Relaxed structures: Im-3m Li(110) on P63/mcm Sc5Si3(10-10)

11 cells of Li(110) on 2 of Sc5Si3(10-10), with [1-13] along [0001]; the film is strained by +1.1% and −3.2% in the plane and +0.1% along its normal. The learned potential PET-MAD placed the film on the substrate, for up to three pairs of terminations. DFT then relaxed up to 6 Å on each side of the interface, with the rest of the substrate held and the rest of the film rigid, and the same atoms of each slab alone.

The interface (Li55Sc40Si24), relaxed in r2SCAN+rVV10:
119
Lattice="5.8256 0 0 0 15.7646 0 0 0 38.4" pbc="T T F"
Si 1.465 2.266 7.29
Si 4.38 5.614 7.293
Si 1.465 10.148 7.29
Si 4.38 13.497 7.293
Sc 0 0.005 7.759
Sc 0 7.887 7.759
Sc 2.912 7.878 7.76
Sc 2.912 15.76 7.76
Sc 4.363 3.013 8.165
Sc 1.447 4.866 8.16
Sc 4.363 10.896 8.165
Sc 1.447 12.748 8.16
Si 4.368 0.89 9.958
Sc 1.455 2.033 9.951
Sc 4.371 5.85 9.952
Si 1.452 6.99 9.957
Si 4.368 8.772 9.958
Sc 1.455 9.915 9.951
Sc 4.371 13.732 9.952
Si 1.452 14.872 9.957
Sc 4.367 2.998 11.61
Sc 1.458 4.886 11.611
Sc 4.367 10.88 11.61
Sc 1.458 12.768 11.611
Sc 0 0 12.214
Sc 2.913 0 12.214
Sc 0 7.882 12.214
Sc 2.913 7.882 12.214
Si 1.456 2.386 12.632
Si 4.369 5.497 12.632
Si 1.456 10.268 12.632
Si 4.369 13.379 12.632
Si 4.369 1.555 14.07
Si 1.456 6.327 14.07
Si 4.369 9.438 14.07
Si 1.456 14.209 14.07
Sc 5.82 3.944 14.444
Sc 2.906 3.942 14.541
Sc 0.006 11.822 14.504
Sc 2.918 11.824 14.482
Sc 1.445 0.953 15.106
Sc 4.371 6.931 15.117
Sc 1.471 8.832 15.109
Sc 4.366 14.813 15.109
Si 1.344 3.103 16.741
Si 1.492 10.975 16.749
Si 4.354 12.667 16.747
Sc 4.38 1.877 16.75
Si 4.452 4.781 16.751
Sc 1.429 5.998 16.773
Sc 4.393 9.765 16.765
Sc 1.458 13.881 16.754
Sc 1.463 0.962 18.462
Sc 4.388 6.904 18.489
Sc 1.456 8.835 18.451
Sc 4.346 14.805 18.47
Sc 2.875 3.957 18.808
Sc 0.029 11.861 18.919
Sc 5.779 3.901 19.043
Sc 2.942 11.785 18.959
Si 4.207 1.611 19.414
Si 1.444 14.154 19.427
Si 1.504 6.263 19.503
Si 4.558 9.494 19.472
Li 2.945 8.248 21.128
Li 5.811 7.67 21.187
Li 2.831 15.68 21.156
Li 0.006 1.362 21.401
Li 3.384 5.553 21.417
Li 0.942 10.343 21.409
Li 5.331 13.836 21.365
Li 3.003 2.658 21.521
Li 2.167 13.02 21.633
Li 0.59 4.907 21.705
Li 4.099 10.857 21.665
Li 4.623 3.467 23.918
Li 2.19 7.738 23.896
Li 0.936 14.969 23.917
Li 4.041 0.51 23.957
Li 1.423 2.058 23.969
Li 4.942 6.36 23.985
Li 5.369 9.198 23.975
Li 2.672 10.606 24.041
Li 0.229 12.072 23.957
Li 3.554 13.415 24.023
Li 1.976 4.851 24.166
Li 5.557 1.296 26.455
Li 2.909 2.729 26.455
Li 0.261 4.162 26.455
Li 3.439 5.595 26.455
Li 0.791 7.028 26.455
Li 3.968 8.462 26.455
Li 1.321 9.895 26.455
Li 4.498 11.328 26.455
Li 1.85 12.761 26.455
Li 5.028 14.194 26.455
Li 2.38 15.627 26.455
Li 3.973 0.573 28.871
Li 1.325 2.006 28.871
Li 4.503 3.439 28.871
Li 1.854 4.872 28.871
Li 5.032 6.306 28.871
Li 2.384 7.739 28.871
Li 5.562 9.172 28.871
Li 2.914 10.605 28.871
Li 0.266 12.038 28.871
Li 3.443 13.471 28.871
Li 0.795 14.905 28.871
Li 5.558 1.297 31.232
Li 2.91 2.73 31.232
Li 0.262 4.163 31.232
Li 3.44 5.597 31.232
Li 0.792 7.03 31.232
Li 3.969 8.463 31.232
Li 1.321 9.896 31.232
Li 4.499 11.329 31.232
Li 1.851 12.762 31.232
Li 5.029 14.196 31.232
Li 2.381 15.629 31.232

The strained slab of Im-3m Li(110) alone (Li55), relaxed in r2SCAN+rVV10:
55
Lattice="5.8256 0 0 0 15.7646 0 0 0 23.04" pbc="T T F"
Li 5.554 1.304 6.746
Li 2.906 2.737 6.746
Li 0.258 4.17 6.746
Li 3.436 5.603 6.746
Li 0.788 7.036 6.746
Li 3.965 8.469 6.746
Li 1.317 9.903 6.746
Li 4.495 11.336 6.746
Li 1.847 12.769 6.746
Li 5.024 14.202 6.746
Li 2.377 15.635 6.746
Li 3.968 0.582 9.105
Li 1.32 2.015 9.105
Li 4.498 3.448 9.105
Li 1.85 4.881 9.105
Li 5.027 6.314 9.105
Li 2.379 7.748 9.105
Li 5.557 9.181 9.105
Li 2.909 10.614 9.105
Li 0.261 12.047 9.105
Li 3.438 13.48 9.105
Li 0.79 14.913 9.105
Li 5.554 1.301 11.517
Li 2.906 2.734 11.517
Li 0.258 4.167 11.517
Li 3.435 5.601 11.517
Li 0.787 7.034 11.517
Li 3.965 8.467 11.517
Li 1.317 9.9 11.517
Li 4.495 11.333 11.517
Li 1.847 12.766 11.517
Li 5.024 14.199 11.517
Li 2.376 15.633 11.517
Li 3.969 0.578 13.933
Li 1.321 2.011 13.933
Li 4.499 3.445 13.933
Li 1.851 4.878 13.933
Li 5.029 6.311 13.933
Li 2.38 7.744 13.933
Li 5.558 9.177 13.933
Li 2.91 10.61 13.933
Li 0.262 12.043 13.933
Li 3.44 13.477 13.933
Li 0.792 14.91 13.933
Li 5.555 1.303 16.294
Li 2.906 2.736 16.294
Li 0.259 4.169 16.294
Li 3.436 5.602 16.294
Li 0.788 7.035 16.294
Li 3.966 8.468 16.294
Li 1.318 9.901 16.294
Li 4.495 11.335 16.294
Li 1.847 12.768 16.294
Li 5.025 14.201 16.294
Li 2.377 15.634 16.294

The interface (Li55Sc40Si24), relaxed in r2SCAN+rVV10:
119
Lattice="5.8256 0 0 0 15.7646 0 0 0 38.4" pbc="T T F"
Sc 4.37 2.879 7.47
Sc 1.456 5.008 7.468
Sc 4.37 10.762 7.47
Sc 1.456 12.89 7.468
Sc 0.004 -0.001 8.015
Sc 2.912 0.002 8.015
Sc 0.004 7.882 8.015
Sc 2.912 7.884 8.015
Si 1.458 2.413 8.167
Si 4.373 5.47 8.159
Si 1.458 10.296 8.167
Si 4.373 13.352 8.159
Si 4.371 1.544 9.816
Si 1.457 6.341 9.814
Si 4.371 9.427 9.816
Si 1.457 14.223 9.814
Sc 0.001 3.943 10.184
Sc 2.913 3.942 10.185
Sc 0.001 11.826 10.184
Sc 2.913 11.825 10.185
Sc 1.455 0.978 10.815
Sc 4.369 6.906 10.813
Sc 1.455 8.86 10.815
Sc 4.369 14.788 10.813
Sc 4.369 1.904 12.464
Si 1.456 3.111 12.464
Si 4.369 4.772 12.464
Sc 1.456 5.978 12.464
Sc 4.369 9.786 12.464
Si 1.456 10.993 12.464
Si 4.369 12.654 12.464
Sc 1.456 13.861 12.464
Sc 1.456 0.952 14.113
Sc 4.369 6.93 14.113
Sc 1.456 8.834 14.113
Sc 4.369 14.813 14.113
Sc 0 3.947 14.721
Sc 2.914 3.944 14.712
Sc 2.913 11.826 14.733
Sc 5.825 11.828 14.717
Si 1.441 6.328 15.148
Si 4.385 1.557 15.151
Si 4.356 9.443 15.156
Si 1.478 14.208 15.153
Si 1.475 2.399 16.59
Si 4.345 5.477 16.603
Si 1.427 10.286 16.592
Si 4.397 13.361 16.621
Sc 2.953 0.005 17.006
Sc 2.882 7.886 16.995
Sc 5.785 7.887 17.009
Sc 0.035 15.755 17
Sc 4.381 2.96 17.599
Sc 1.481 4.903 17.601
Sc 4.352 10.863 17.642
Sc 1.442 12.781 17.624
Sc 1.466 1.863 19.203
Sc 4.328 6.01 19.223
Si 1.363 6.972 19.197
Sc 1.406 9.712 19.19
Si 1.54 14.883 19.188
Si 4.486 0.917 19.287
Si 4.265 8.817 19.285
Sc 4.439 13.876 19.26
Li 3.739 3.174 20.574
Li 1.488 4.88 20.765
Li 1.873 12.916 20.787
Li 5.454 11.34 20.919
Li 3.019 0.093 21.238
Li 2.731 7.576 21.269
Li 5.704 8.03 21.26
Li 0.176 15.383 21.275
Li 3.183 10.375 21.351
Li 5.768 2.279 21.671
Li 4.887 5.279 22.139
Li 4.354 13.533 23.128
Li 2.45 2.298 23.309
Li 1.07 9.58 23.474
Li 1.343 12.37 23.638
Li 2.751 5.043 23.688
Li 3.682 7.891 23.824
Li 1.808 15.263 23.812
Li 4.904 0.648 23.874
Li 0.54 6.739 23.913
Li 4.161 10.776 23.946
Li 5.641 3.595 24.081
Li 3.505 0.131 26.209
Li 0.857 1.565 26.209
Li 4.034 2.998 26.209
Li 1.386 4.431 26.209
Li 4.564 5.864 26.209
Li 1.916 7.297 26.209
Li 5.094 8.73 26.209
Li 2.446 10.163 26.209
Li 5.623 11.597 26.209
Li 2.975 13.03 26.209
Li 0.327 14.463 26.209
Li 5.098 0.842 28.625
Li 2.45 2.275 28.625
Li 5.628 3.708 28.625
Li 2.98 5.141 28.625
Li 0.332 6.574 28.625
Li 3.509 8.007 28.625
Li 0.861 9.441 28.625
Li 4.039 10.874 28.625
Li 1.391 12.307 28.625
Li 4.568 13.74 28.625
Li 1.92 15.173 28.625
Li 3.506 0.133 30.986
Li 0.858 1.566 30.986
Li 4.035 2.999 30.986
Li 1.387 4.432 30.986
Li 4.565 5.865 30.986
Li 1.917 7.298 30.986
Li 5.094 8.732 30.986
Li 2.446 10.165 30.986
Li 5.624 11.598 30.986
Li 2.976 13.031 30.986
Li 0.328 14.464 30.986

The interface (Li55Sc40Si24), relaxed in r2SCAN+rVV10:
119
Lattice="5.8256 0 0 0 15.7646 0 0 0 38.4" pbc="T T F"
Sc 1.459 1.705 7.33
Sc 4.365 6.184 7.326
Sc 1.459 9.587 7.33
Sc 4.365 14.066 7.326
Si 4.372 0.974 7.435
Si 1.449 6.909 7.432
Si 4.372 8.856 7.435
Si 1.449 14.792 7.432
Sc 4.37 2.974 9.048
Sc 1.458 4.911 9.048
Sc 4.37 10.856 9.048
Sc 1.458 12.793 9.048
Sc 0.001 -0.001 9.644
Sc 2.914 0.004 9.64
Sc 0.001 7.881 9.644
Sc 2.914 7.886 9.64
Si 1.457 2.407 9.979
Si 4.37 5.477 9.972
Si 1.457 10.289 9.979
Si 4.37 13.359 9.972
Si 4.371 1.555 11.503
Si 1.461 6.327 11.499
Si 4.371 9.438 11.503
Si 1.461 14.209 11.499
Sc 0.002 3.943 11.89
Sc 2.914 3.94 11.891
Sc 0.002 11.825 11.89
Sc 2.914 11.822 11.891
Sc 1.456 0.952 12.509
Sc 4.369 6.93 12.509
Sc 1.456 8.834 12.509
Sc 4.369 14.813 12.509
Sc 4.369 1.904 14.159
Si 1.456 3.111 14.159
Si 4.369 4.772 14.159
Sc 1.456 5.978 14.159
Sc 4.369 9.786 14.159
Si 1.456 10.993 14.159
Si 4.369 12.654 14.159
Sc 1.456 13.861 14.159
Sc 1.461 0.971 15.819
Sc 4.365 6.914 15.819
Sc 1.446 8.845 15.807
Sc 4.377 14.81 15.8
Sc 2.913 3.944 16.445
Sc 0.001 11.829 16.433
Sc 2.913 11.822 16.445
Sc 0 3.945 16.453
Si 4.387 1.545 16.828
Si 1.438 6.343 16.829
Si 4.368 9.425 16.828
Si 1.467 14.225 16.828
Si 1.437 10.294 18.333
Si 4.385 13.36 18.329
Si 1.474 2.415 18.378
Si 4.349 5.471 18.378
Sc 2.946 0.005 18.627
Sc 2.879 7.889 18.623
Sc 5.795 7.889 18.657
Sc 0.03 15.758 18.654
Sc 4.408 2.925 19.206
Sc 1.416 4.962 19.208
Sc 4.361 10.825 19.2
Sc 1.475 12.831 19.203
Li 1.31 9.87 20.927
Li 4.494 13.82 20.919
Li 1.914 2.174 20.983
Li 3.88 5.744 20.968
Li 3.972 8.508 21.539
Li 1.822 15.157 21.535
Li 4.825 0.914 21.576
Li 0.982 7.012 21.565
Li 5.797 3.977 21.903
Li 4.265 11.338 22.137
Li 1.331 12.374 22.145
Li 3.935 3.133 23.7
Li 1.847 4.87 23.669
Li 0.858 1.93 23.939
Li 4.905 6.096 23.926
Li 5.509 9.032 23.882
Li 0.231 14.79 23.889
Li 3.374 0.417 23.983
Li 2.356 7.61 23.988
Li 2.535 10.392 24.033
Li 3.157 13.396 24.002
Li 5.742 11.918 24.343
Li 5.234 1.168 26.389
Li 2.586 2.601 26.389
Li 5.763 4.034 26.389
Li 3.115 5.467 26.389
Li 0.468 6.9 26.389
Li 3.645 8.333 26.389
Li 0.997 9.767 26.389
Li 4.175 11.2 26.389
Li 1.527 12.633 26.389
Li 4.704 14.066 26.389
Li 2.056 15.499 26.389
Li 3.65 0.445 28.805
Li 1.002 1.878 28.805
Li 4.179 3.311 28.805
Li 1.531 4.744 28.805
Li 4.709 6.177 28.805
Li 2.061 7.611 28.805
Li 5.238 9.044 28.805
Li 2.59 10.477 28.805
Li 5.768 11.91 28.805
Li 3.12 13.343 28.805
Li 0.472 14.776 28.805
Li 5.235 1.169 31.166
Li 2.587 2.602 31.166
Li 5.764 4.035 31.166
Li 3.116 5.468 31.166
Li 0.468 6.902 31.166
Li 3.646 8.335 31.166
Li 0.998 9.768 31.166
Li 4.176 11.201 31.166
Li 1.528 12.634 31.166
Li 4.705 14.067 31.166
Li 2.057 15.501 31.166
